Relaxed structures: P2/c MgWO4(110) on Pbcn MgNb2O6(010)

2 cells of MgWO4(110) on 1 of MgNb2O6(010), with [001] along [001]; the film is strained by +2.2% and −3.4% in the plane and +1.2% along its normal. The learned potential PET-MAD placed the film on the substrate, for up to three pairs of terminations. DFT then relaxed up to 6 Å on each side of the interface, with the rest of the substrate held and the rest of the film rigid, and the same atoms of each slab alone.

The interface (38 Mg, 28 Nb, 180 O and 24 W atoms), relaxed in r2SCAN+rVV10:
270
Lattice="5.0143 0 0 0 14.1566 0 0 0 56" pbc="T T F"
O 0.018 1.332 7.058
O 2.479 12.821 7.06
O 2.7 3.507 7.198
O 4.681 5.862 7.225
O 2.834 8.294 7.219
O 4.818 10.651 7.2
Mg 1.251 7.076 7.729
Nb 1.281 2.305 7.867
Nb 1.22 11.848 7.874
Nb 3.724 4.78 8.287
Nb 3.792 9.37 8.284
Mg 3.756 14.154 8.3
O 2.195 1.081 8.834
O 0.283 3.611 8.815
O 2.144 5.727 8.81
O 0.36 8.429 8.808
O 2.223 10.541 8.817
O 0.307 13.076 8.839
O 4.62 1.171 10.026
O 4.645 5.752 9.986
O 2.875 8.401 9.983
O 2.895 12.981 10.022
O 2.84 3.604 10.085
O 4.681 10.553 10.086
Mg 1.252 0 10.362
Nb 1.215 4.846 10.494
Nb 1.291 9.312 10.493
Nb 3.757 2.258 11.179
Nb 3.764 11.9 11.178
Mg 3.76 7.078 11.297
O 0.381 3.473 11.572
O 2.065 5.968 11.616
O 0.443 8.188 11.615
O 2.128 10.684 11.571
O 2.158 1.335 11.661
O 0.349 12.822 11.662
O 4.654 1.344 12.847
O 2.867 12.812 12.847
O 2.911 3.456 12.95
O 4.572 5.958 12.892
O 2.949 8.199 12.892
O 4.611 10.701 12.95
Mg 1.254 7.078 13.186
Nb 1.264 2.256 13.296
Nb 1.244 11.901 13.296
Nb 3.771 4.822 14.042
Nb 3.751 9.334 14.042
Mg 3.761 0 14.152
O 2.065 1.121 14.445
O 0.403 3.622 14.388
O 2.104 10.534 14.388
O 0.442 13.036 14.445
O 2.147 5.734 14.49
O 0.36 8.423 14.49
O 4.572 1.121 15.735
O 4.654 5.734 15.69
O 2.867 8.423 15.69
O 2.949 13.036 15.735
O 2.911 3.622 15.792
O 4.611 10.534 15.792
Mg 1.254 0 16.028
Nb 1.264 4.822 16.138
Nb 1.244 9.334 16.138
Nb 3.771 2.256 16.884
Nb 3.751 11.901 16.884
Mg 3.761 7.078 16.994
O 0.403 3.456 17.23
O 2.104 10.701 17.23
O 2.147 1.344 17.333
O 2.065 5.958 17.288
O 0.442 8.199 17.288
O 0.36 12.812 17.333
O 4.654 1.344 18.532
O 2.867 12.812 18.532
O 2.911 3.456 18.634
O 4.572 5.958 18.577
O 2.949 8.199 18.577
O 4.611 10.701 18.634
Mg 1.254 7.078 18.87
Nb 1.264 2.256 18.98
Nb 1.244 11.901 18.98
Nb 3.771 4.822 19.726
Nb 3.751 9.334 19.726
Mg 3.761 0 19.837
O 2.065 1.121 20.13
O 0.403 3.622 20.072
O 2.104 10.534 20.072
O 0.442 13.036 20.13
O 2.147 5.734 20.175
O 0.36 8.423 20.175
O 4.573 1.139 21.444
O 4.644 5.725 21.37
O 2.85 8.413 21.365
O 4.607 10.533 21.442
O 2.928 13.046 21.422
O 2.92 3.612 21.524
Mg 1.253 0.023 21.773
Nb 1.249 4.796 21.823
Nb 1.23 9.301 21.824
Nb 3.709 11.855 22.523
Nb 3.844 2.292 22.618
Mg 3.7 7.056 22.676
O 0.423 3.466 22.916
O 0.367 8.166 22.926
O 2.056 10.709 22.89
O 2.039 5.927 22.992
O 2.243 1.347 23.128
O 0.253 12.829 23.117
O 4.815 1.326 24.213
O 4.497 5.921 24.243
O 2.799 8.276 24.213
O 4.641 10.565 24.189
O 2.802 12.68 24.211
Mg 1.201 7.061 24.474
O 2.915 3.445 24.58
Nb 1.189 11.791 24.733
Nb 1.42 2.087 24.895
Mg 3.916 14.011 25.097
Nb 3.784 9.302 25.357
Nb 3.67 4.975 25.511
O 0.421 3.671 25.632
O 2.135 10.525 25.737
O 2.436 0.864 25.788
O 4.989 8.007 25.827
O 0.459 13.033 25.919
O 2.204 6.014 25.972
O 4.712 10.555 26.81
O 0.633 1.795 26.996
O 4.695 5.165 27.288
Mg 0.904 6.872 27.473
O 1.927 8.603 27.49
W 0.618 3.516 27.639
Mg 0.883 14.079 27.615
W 1.072 10.116 27.906
O 2.298 3.898 27.988
O 3.994 0.312 28.314
O 2.272 11.348 28.299
O 4.245 7.621 28.392
O 4.88 3.137 29.206
O 1.792 6.502 29.345
O 0.101 10.02 29.406
O 1.658 13.678 29.422
W 3.274 0.381 29.922
W 3.33 7.425 29.857
Mg 3.184 3.923 29.987
Mg 3.334 10.938 30.038
O 2.493 2.001 30.097
O 2.574 9.054 30.178
O 4.198 5.629 30.253
O 4.215 12.69 30.277
O 4.831 0.763 30.996
O 1.487 4.391 31.01
O 4.894 7.784 31.037
O 1.56 11.484 31.092
Mg 0.787 2.494 31.233
W 0.764 6.022 31.349
Mg 0.846 9.524 31.265
W 0.76 13.062 31.329
O 2.335 6.89 31.806
O 2.332 14.001 31.79
O 4.031 3.364 31.933
O 4.079 10.437 31.959
O 0.028 5.836 32.953
O 0.028 12.914 32.953
O 1.744 2.329 33.07
O 1.744 9.407 33.07
W 3.316 3.221 33.555
Mg 3.287 6.731 33.643
W 3.316 10.299 33.555
Mg 3.287 13.81 33.643
O 2.549 4.817 33.845
O 2.549 11.895 33.845
O 4.231 1.409 33.877
O 4.231 8.487 33.877
O 1.563 0.171 34.678
O 4.897 3.574 34.651
O 1.563 7.249 34.678
O 4.897 10.652 34.651
Mg 0.824 5.332 34.884
Mg 0.824 12.41 34.884
W 0.792 1.764 34.975
W 0.792 8.842 34.975
O 2.368 2.656 35.454
O 2.368 9.735 35.454
O 4.084 6.223 35.578
O 4.084 13.302 35.578
O 0.05 1.621 36.59
O 0.05 8.699 36.59
O 1.766 5.193 36.707
O 1.766 12.271 36.707
W 3.338 6.084 37.192
W 3.338 13.163 37.192
Mg 3.309 2.517 37.281
Mg 3.309 9.595 37.281
O 2.571 0.602 37.483
O 4.252 4.272 37.514
O 2.571 7.68 37.483
O 4.252 11.35 37.514
O 1.584 3.034 38.316
O 4.918 6.438 38.289
O 1.584 10.112 38.316
O 4.918 13.516 38.289
Mg 0.846 1.117 38.521
Mg 0.846 8.195 38.521
W 0.814 4.627 38.612
W 0.814 11.706 38.612
O 2.389 5.52 39.092
O 2.389 12.598 39.092
O 4.106 2.009 39.216
O 4.106 9.087 39.216
O 0.071 4.484 40.228
O 0.071 11.563 40.228
O 1.788 0.978 40.345
O 1.788 8.056 40.345
W 3.359 1.869 40.83
W 3.359 8.948 40.83
Mg 3.331 5.38 40.918
Mg 3.331 12.458 40.918
O 2.593 3.466 41.12
O 2.593 10.544 41.12
O 4.274 0.057 41.151
O 4.274 7.136 41.151
O 4.94 2.223 41.926
O 4.94 9.301 41.926
O 1.606 5.898 41.953
O 1.606 12.976 41.953
W 0.836 0.413 42.25
Mg 0.867 3.98 42.158
W 0.836 7.491 42.25
Mg 0.867 11.058 42.158
O 2.411 1.305 42.729
O 2.411 8.383 42.729
O 4.128 4.872 42.853
O 4.128 11.95 42.853
O 0.073 0.27 43.851
O 0.073 7.349 43.851
O 1.823 3.814 43.999
O 1.823 10.892 43.999
W 3.388 4.702 44.463
W 3.388 11.781 44.463
Mg 3.324 1.152 44.579
Mg 3.324 8.231 44.579
O 2.598 6.293 44.747
O 2.598 13.371 44.747
O 4.286 2.9 44.841
O 4.286 9.979 44.841
O 1.598 1.676 45.593
O 4.965 5.077 45.556
O 1.598 8.754 45.593
O 4.965 12.155 45.556
Mg 0.812 6.865 45.742
Mg 0.812 13.943 45.742
W 0.874 3.29 45.921
W 0.874 10.368 45.921
O 2.467 4.15 46.44
O 2.467 11.228 46.44
O 4.054 0.525 46.478
O 4.054 7.603 46.478
O 0.21 3.177 47.542
O 0.21 10.255 47.542
O 1.511 6.931 47.603
O 1.511 14.009 47.603
W 3.171 0.234 48.01
W 3.171 7.312 48.01
Mg 3.476 3.808 48.179
Mg 3.476 10.887 48.179
O 3.166 1.833 48.833
O 3.715 5.771 48.772
O 3.166 8.911 48.833
O 3.715 12.849 48.772

The strained slab of P2/c MgWO4(110) alone (24 Mg, 96 O and 24 W atoms), relaxed in r2SCAN+rVV10:
144
Lattice="5.0143 0 0 0 14.1566 0 0 0 35.84" pbc="T T F"
O 0.836 1.801 6.967
O 0.281 4.928 7.042
O 0.836 8.879 6.967
O 0.281 12.007 7.042
Mg 0.541 6.896 7.635
Mg 0.541 13.974 7.635
W 0.835 3.392 7.81
W 0.836 10.47 7.81
O 2.494 3.775 8.227
O 2.494 10.853 8.227
O 3.809 0.443 8.296
O 3.809 7.521 8.296
O 4.973 3.097 9.342
O 4.973 10.175 9.342
O 1.544 6.548 9.396
O 1.544 13.627 9.396
W 3.14 0.338 9.917
W 3.14 7.416 9.917
Mg 3.203 3.837 10.08
Mg 3.203 10.915 10.08
O 2.415 1.952 10.228
O 2.415 9.03 10.228
O 4.066 5.618 10.272
O 4.066 12.696 10.272
O 4.735 0.727 10.997
O 4.735 7.805 10.997
O 1.421 4.406 11.08
O 1.421 11.485 11.08
Mg 0.692 2.468 11.248
Mg 0.692 9.546 11.248
W 0.624 5.993 11.357
W 0.624 13.071 11.357
O 2.19 6.894 11.821
O 2.19 13.972 11.821
O 3.944 3.354 11.976
O 3.944 10.432 11.976
O 4.903 5.83 12.973
O 4.903 12.908 12.973
O 1.605 2.323 13.09
O 1.605 9.401 13.09
W 3.177 3.215 13.575
W 3.177 10.293 13.575
Mg 3.148 6.725 13.663
Mg 3.148 13.804 13.663
O 4.091 1.403 13.897
O 2.41 4.811 13.866
O 4.091 8.481 13.897
O 2.41 11.889 13.866
O 1.424 0.165 14.699
O 4.758 3.568 14.671
O 1.424 7.243 14.699
O 4.758 10.646 14.671
Mg 0.685 5.325 14.904
Mg 0.685 12.404 14.904
W 0.653 1.758 14.995
W 0.653 8.836 14.995
O 2.229 2.65 15.474
O 2.229 9.729 15.474
O 3.945 6.217 15.598
O 3.945 13.296 15.598
O 4.925 1.615 16.61
O 4.925 8.693 16.61
O 1.627 5.186 16.727
O 1.627 12.265 16.727
W 3.199 6.078 17.212
W 3.199 13.156 17.212
Mg 3.17 2.51 17.301
Mg 3.17 9.589 17.301
O 2.432 0.596 17.503
O 4.113 4.266 17.534
O 2.432 7.674 17.503
O 4.113 11.344 17.534
O 1.445 3.028 18.336
O 4.779 6.431 18.309
O 1.445 10.106 18.336
O 4.779 13.51 18.309
Mg 0.706 1.111 18.541
Mg 0.706 8.189 18.541
W 0.675 4.621 18.633
W 0.675 11.7 18.633
O 2.25 5.514 19.112
O 2.25 12.592 19.112
O 3.967 2.002 19.236
O 3.967 9.081 19.236
O 4.947 4.478 20.248
O 4.947 11.556 20.248
O 1.648 0.972 20.365
O 1.648 8.05 20.365
W 3.22 1.863 20.85
W 3.22 8.942 20.85
Mg 3.192 5.374 20.938
Mg 3.192 12.452 20.938
O 2.454 3.459 21.14
O 2.454 10.538 21.14
O 4.135 0.051 21.172
O 4.135 7.129 21.172
O 4.801 2.217 21.946
O 4.801 9.295 21.946
O 1.467 5.891 21.973
O 1.467 12.97 21.973
Mg 0.728 3.974 22.179
Mg 0.728 11.052 22.179
W 0.696 0.406 22.27
W 0.696 7.485 22.27
O 2.272 1.299 22.749
O 2.272 8.377 22.749
O 3.988 4.866 22.873
O 3.988 11.944 22.873
O 4.948 0.264 23.871
O 4.948 7.343 23.871
O 1.684 3.808 24.019
O 1.684 10.886 24.019
W 3.249 4.696 24.483
W 3.249 11.774 24.483
Mg 3.185 1.146 24.599
Mg 3.185 8.225 24.599
O 2.459 6.287 24.767
O 2.459 13.365 24.767
O 4.146 2.894 24.861
O 4.146 9.972 24.861
O 1.459 1.67 25.613
O 4.826 5.071 25.576
O 1.459 8.748 25.613
O 4.826 12.149 25.576
Mg 0.673 6.859 25.762
Mg 0.673 13.937 25.762
W 0.735 3.284 25.942
W 0.735 10.362 25.942
O 3.915 0.518 26.498
O 2.328 4.144 26.46
O 3.915 7.597 26.498
O 2.328 11.222 26.46
O 0.071 3.171 27.562
O 1.372 6.925 27.623
O 0.071 10.249 27.562
O 1.372 14.003 27.623
W 3.032 0.228 28.03
W 3.032 7.306 28.03
Mg 3.337 3.802 28.199
Mg 3.337 10.881 28.199
O 3.576 5.765 28.792
O 3.576 12.843 28.792
O 3.027 1.827 28.853
O 3.027 8.905 28.853

The interface (38 Mg, 28 Nb, 180 O and 24 W atoms), relaxed in r2SCAN+rVV10:
270
Lattice="5.0143 0 0 0 14.1566 0 0 0 57.6" pbc="T T F"
O 0.018 1.332 7.223
O 2.479 12.821 7.225
O 2.7 3.507 7.363
O 4.681 5.862 7.39
O 2.834 8.294 7.384
O 4.818 10.651 7.365
Mg 1.251 7.076 7.894
Nb 1.281 2.305 8.032
Nb 1.22 11.848 8.039
Nb 3.792 9.37 8.45
Nb 3.724 4.78 8.452
Mg 3.756 14.154 8.465
O 2.195 1.081 8.999
O 0.283 3.611 8.98
O 2.144 5.727 8.975
O 0.36 8.429 8.973
O 2.223 10.541 8.982
O 0.307 13.076 9.005
O 2.875 8.401 10.148
O 4.62 1.171 10.191
O 4.645 5.752 10.151
O 2.895 12.981 10.188
O 2.84 3.604 10.25
O 4.681 10.553 10.251
Mg 1.252 0 10.527
Nb 1.215 4.846 10.659
Nb 1.291 9.312 10.658
Nb 3.757 2.258 11.344
Nb 3.764 11.9 11.343
Mg 3.76 7.078 11.462
O 0.381 3.473 11.738
O 2.128 10.684 11.736
O 2.158 1.335 11.826
O 2.065 5.968 11.781
O 0.443 8.188 11.78
O 0.349 12.822 11.828
O 4.654 1.344 13.013
O 2.867 12.812 13.013
O 2.911 3.456 13.115
O 4.572 5.958 13.057
O 2.949 8.199 13.057
O 4.611 10.701 13.115
Mg 1.254 7.078 13.351
Nb 1.264 2.256 13.461
Nb 1.244 11.901 13.461
Nb 3.771 4.822 14.207
Nb 3.751 9.334 14.207
Mg 3.761 0 14.317
O 2.065 1.121 14.61
O 0.403 3.622 14.553
O 2.104 10.534 14.553
O 0.442 13.036 14.61
O 2.147 5.734 14.655
O 0.36 8.423 14.655
O 4.572 1.121 15.9
O 4.654 5.734 15.855
O 2.867 8.423 15.855
O 2.949 13.036 15.9
O 2.911 3.622 15.957
O 4.611 10.534 15.957
Mg 1.254 0 16.193
Nb 1.264 4.822 16.303
Nb 1.244 9.334 16.303
Nb 3.771 2.256 17.049
Nb 3.751 11.901 17.049
Mg 3.761 7.078 17.16
O 0.403 3.456 17.395
O 2.104 10.701 17.395
O 2.147 1.344 17.498
O 2.065 5.958 17.453
O 0.442 8.199 17.453
O 0.36 12.812 17.498
O 4.654 1.344 18.697
O 4.572 5.958 18.742
O 2.949 8.199 18.742
O 2.867 12.812 18.697
O 2.911 3.456 18.799
O 4.611 10.701 18.799
Mg 1.254 7.078 19.035
Nb 1.264 2.256 19.145
Nb 1.244 11.901 19.145
Nb 3.771 4.822 19.891
Nb 3.751 9.334 19.891
Mg 3.761 0 20.002
O 0.403 3.622 20.238
O 2.104 10.534 20.238
O 2.065 1.121 20.295
O 2.147 5.734 20.34
O 0.36 8.423 20.34
O 0.442 13.036 20.295
O 2.858 8.432 21.529
O 4.598 1.135 21.565
O 2.897 3.634 21.646
O 4.652 5.727 21.555
O 4.634 10.565 21.633
O 2.982 13.036 21.601
Mg 1.27 14.11 21.879
Nb 1.264 4.828 21.999
Nb 1.253 9.395 21.978
Nb 3.782 2.253 22.702
Mg 3.737 7.065 22.843
Nb 3.808 11.943 22.788
O 0.393 8.207 23.047
O 2.146 1.36 23.115
O 0.357 3.496 23.109
O 2.154 10.676 23.129
O 2.051 5.928 23.205
O 0.392 12.836 23.234
O 4.62 1.332 24.362
O 2.931 8.155 24.401
O 4.707 10.676 24.448
O 2.894 12.814 24.406
O 2.889 3.428 24.522
O 4.628 5.985 24.601
Mg 1.171 7.245 24.592
Nb 1.298 2.14 24.802
Nb 1.327 11.796 24.962
Nb 3.829 9.291 25.488
Nb 4.038 4.547 25.556
Mg 3.861 14.108 25.61
O 2.008 0.91 25.813
O 0.373 8.493 25.893
O 0.507 3.503 25.997
O 2.42 10.692 26.068
O 0.359 12.806 26.085
O 3.245 5.063 27.101
O 3.272 8.286 27.271
O 3.865 0.906 27.437
O 1.484 2.242 28.488
O 1.24 9.394 28.57
W 2.961 1.274 28.874
W 2.726 8.414 28.92
Mg 2.724 4.761 28.962
O 2.036 6.762 29.209
O 2.168 13.781 29.196
O 3.84 3.079 29.261
O 3.704 10.224 29.268
Mg 2.678 11.871 29.272
O 1.021 4.412 29.998
O 4.407 8.023 29.974
O 4.532 0.932 30.073
O 0.914 11.509 30.073
W 0.41 2.721 30.35
Mg 0.433 6.343 30.418
W 0.279 9.803 30.353
Mg 0.505 13.458 30.431
O 1.955 1.843 30.899
O 1.855 8.952 30.911
O 3.643 5.418 30.97
O 3.638 12.5 31.016
O 4.691 2.929 31.971
O 4.604 9.968 31.998
O 1.378 6.445 32.167
O 1.378 13.527 32.188
W 2.954 5.536 32.611
Mg 2.921 2.026 32.674
Mg 2.877 9.084 32.695
W 2.945 12.614 32.658
O 2.194 3.937 32.896
O 3.87 7.353 32.935
O 2.17 11.014 32.907
O 3.867 0.279 32.955
O 4.52 5.183 33.726
O 4.52 12.261 33.726
O 1.186 1.508 33.753
O 1.186 8.587 33.753
Mg 0.447 3.426 33.959
W 0.415 6.993 34.05
Mg 0.447 10.504 33.959
W 0.415 14.072 34.05
O 1.991 6.101 34.529
O 1.991 13.179 34.529
O 3.707 2.534 34.653
O 3.707 9.612 34.653
O 4.687 0.058 35.665
O 4.687 7.136 35.665
O 1.389 3.565 35.782
O 1.389 10.643 35.782
W 2.961 2.673 36.267
W 2.961 9.751 36.267
Mg 2.932 6.241 36.355
Mg 2.932 13.319 36.355
O 2.194 1.077 36.558
O 3.876 4.485 36.589
O 2.194 8.155 36.558
O 3.876 11.563 36.589
O 4.542 2.32 37.364
O 1.208 5.723 37.391
O 4.542 9.398 37.364
O 1.208 12.802 37.391
Mg 0.469 0.562 37.596
Mg 0.469 7.641 37.596
W 0.437 4.13 37.687
W 0.437 11.208 37.687
O 2.013 3.238 38.166
O 2.013 10.316 38.166
O 3.729 6.749 38.291
O 3.729 13.827 38.291
O 4.709 4.273 39.303
O 4.709 11.351 39.303
O 1.411 0.701 39.42
O 1.411 7.78 39.42
W 2.983 6.888 39.905
W 2.983 13.966 39.905
Mg 2.954 3.377 39.993
Mg 2.954 10.456 39.993
O 3.897 1.622 40.226
O 2.216 5.292 40.195
O 3.897 8.7 40.226
O 2.216 12.37 40.195
O 1.229 2.86 41.028
O 4.563 6.535 41.001
O 1.229 9.938 41.028
O 4.563 13.613 41.001
Mg 0.49 4.777 41.233
Mg 0.49 11.855 41.233
W 0.459 1.266 41.325
W 0.459 8.345 41.325
O 2.034 0.374 41.804
O 2.034 7.452 41.804
O 3.751 3.885 41.928
O 3.751 10.964 41.928
O 4.731 1.41 42.94
O 4.731 8.488 42.94
O 1.432 4.916 43.057
O 1.432 11.995 43.057
W 3.004 4.024 43.542
W 3.004 11.103 43.542
Mg 2.976 0.514 43.63
Mg 2.976 7.592 43.63
O 2.237 2.428 43.833
O 2.237 9.507 43.833
O 3.919 5.837 43.864
O 3.919 12.915 43.864
O 4.572 3.665 44.631
O 4.572 10.743 44.631
O 1.247 7.077 44.681
O 1.247 14.155 44.681
Mg 0.528 1.922 44.914
W 0.474 5.479 44.934
Mg 0.528 9.001 44.914
W 0.474 12.557 44.934
O 2.043 4.57 45.411
O 2.043 11.648 45.411
O 3.817 1.06 45.643
O 3.817 8.138 45.643
O 4.766 5.588 46.566
O 4.766 12.666 46.566
O 1.538 2.083 46.673
O 1.538 9.161 46.673
Mg 2.904 4.641 47.199
Mg 2.904 11.719 47.199
W 3.071 1.266 47.266
W 3.071 8.344 47.266
O 2.478 6.615 47.56
O 2.478 13.693 47.56
O 3.943 3.023 47.659
O 3.943 10.101 47.659
Mg 0.676 6.259 48.233
Mg 0.676 13.337 48.233
O 4.667 0.841 48.394
O 1.259 4.348 48.437
O 4.667 7.919 48.394
O 1.259 11.426 48.437
W 0.54 2.661 48.838
W 0.54 9.739 48.838
O 2.057 1.701 49.102
O 2.057 8.779 49.102
O 4.904 2.925 50.379
O 4.904 10.003 50.379

The strained slab of P2/c MgWO4(110) alone (24 Mg, 96 O and 24 W atoms), relaxed in r2SCAN+rVV10:
144
Lattice="5.0143 0 0 0 14.1566 0 0 0 38.4" pbc="T T F"
O 3.534 1.052 7.62
O 3.534 8.131 7.621
O 1.362 2.269 8.887
O 1.362 9.347 8.887
W 2.881 1.31 9.162
W 2.881 8.388 9.162
O 3.774 3.125 9.606
O 2.173 6.699 9.556
O 3.774 10.203 9.606
O 2.173 13.778 9.556
Mg 2.747 4.786 9.744
Mg 2.747 11.865 9.744
O 4.503 0.937 10.338
O 4.503 8.015 10.338
O 0.951 4.424 10.435
O 0.951 11.502 10.435
W 0.358 2.692 10.723
W 0.358 9.771 10.723
Mg 0.525 6.397 10.798
Mg 0.525 13.476 10.798
O 1.892 1.872 11.315
O 1.892 8.951 11.315
O 3.676 5.448 11.431
O 3.676 12.527 11.431
O 4.63 2.899 12.35
O 4.63 9.978 12.35
O 1.388 6.466 12.583
O 1.388 13.544 12.583
Mg 2.904 2.035 13.073
W 2.955 5.558 13.062
Mg 2.904 9.113 13.073
W 2.955 12.636 13.062
O 2.187 3.958 13.314
O 2.187 11.036 13.314
O 3.875 0.299 13.363
O 3.875 7.378 13.363
O 4.529 5.202 14.133
O 4.529 12.28 14.133
O 1.195 1.527 14.16
O 1.195 8.605 14.16
Mg 0.456 3.444 14.366
Mg 0.456 10.523 14.366
W 0.424 7.012 14.457
W 0.424 14.09 14.457
O 2 6.12 14.936
O 2 13.198 14.936
O 3.716 2.552 15.06
O 3.716 9.631 15.06
O 4.696 0.077 16.072
O 4.696 7.155 16.072
O 1.398 3.583 16.189
O 1.398 10.662 16.189
W 2.97 2.692 16.674
W 2.97 9.77 16.674
Mg 2.941 6.259 16.762
Mg 2.941 13.338 16.762
O 2.203 1.095 16.965
O 3.884 4.504 16.996
O 2.203 8.174 16.965
O 3.884 11.582 16.996
O 4.55 2.338 17.771
O 1.216 5.742 17.798
O 4.55 9.417 17.771
O 1.216 12.82 17.798
Mg 0.477 0.581 18.003
Mg 0.477 7.659 18.003
W 0.446 4.149 18.094
W 0.446 11.227 18.094
O 2.022 3.256 18.574
O 2.022 10.334 18.574
O 3.738 6.767 18.698
O 3.738 13.846 18.698
O 4.718 4.292 19.71
O 4.718 11.37 19.71
O 1.419 0.72 19.827
O 1.419 7.798 19.827
W 2.991 6.907 20.312
W 2.991 13.985 20.312
Mg 2.963 3.396 20.4
Mg 2.963 10.474 20.4
O 3.906 1.64 20.633
O 2.224 5.31 20.602
O 3.906 8.719 20.633
O 2.224 12.389 20.602
O 1.238 2.878 21.435
O 4.572 6.553 21.408
O 1.238 9.957 21.435
O 4.572 13.632 21.408
Mg 0.499 4.796 21.64
Mg 0.499 11.874 21.64
W 0.468 1.285 21.732
W 0.468 8.363 21.732
O 2.043 0.393 22.211
O 2.043 7.471 22.211
O 3.76 3.904 22.335
O 3.76 10.982 22.335
O 4.739 1.428 23.347
O 4.739 8.507 23.347
O 1.441 4.935 23.464
O 1.441 12.013 23.464
W 3.013 4.043 23.949
W 3.013 11.121 23.949
Mg 2.984 0.533 24.037
Mg 2.984 7.611 24.037
O 2.246 2.447 24.239
O 2.246 9.525 24.239
O 3.928 5.855 24.271
O 3.928 12.934 24.271
O 4.58 3.683 25.038
O 4.58 10.762 25.038
O 1.256 0.017 25.088
O 1.256 7.095 25.088
Mg 0.537 1.941 25.321
W 0.483 5.497 25.341
Mg 0.537 9.019 25.321
W 0.483 12.575 25.341
O 2.052 4.588 25.818
O 2.052 11.667 25.818
O 3.826 1.078 26.05
O 3.826 8.157 26.05
O 4.775 5.606 26.973
O 4.775 12.684 26.973
O 1.547 2.101 27.08
O 1.547 9.18 27.08
Mg 2.913 4.66 27.606
Mg 2.913 11.738 27.606
W 3.08 1.284 27.673
W 3.08 8.363 27.673
O 2.487 6.633 27.967
O 2.487 13.712 27.967
O 3.951 3.041 28.066
O 3.951 10.12 28.066
Mg 0.684 6.277 28.64
Mg 0.684 13.356 28.64
O 4.676 0.859 28.801
O 1.268 4.366 28.844
O 4.676 7.937 28.801
O 1.268 11.444 28.844
W 0.549 2.68 29.245
W 0.549 9.758 29.245
O 2.066 1.72 29.509
O 2.066 8.798 29.509
O 4.913 2.943 30.786
O 4.913 10.022 30.786
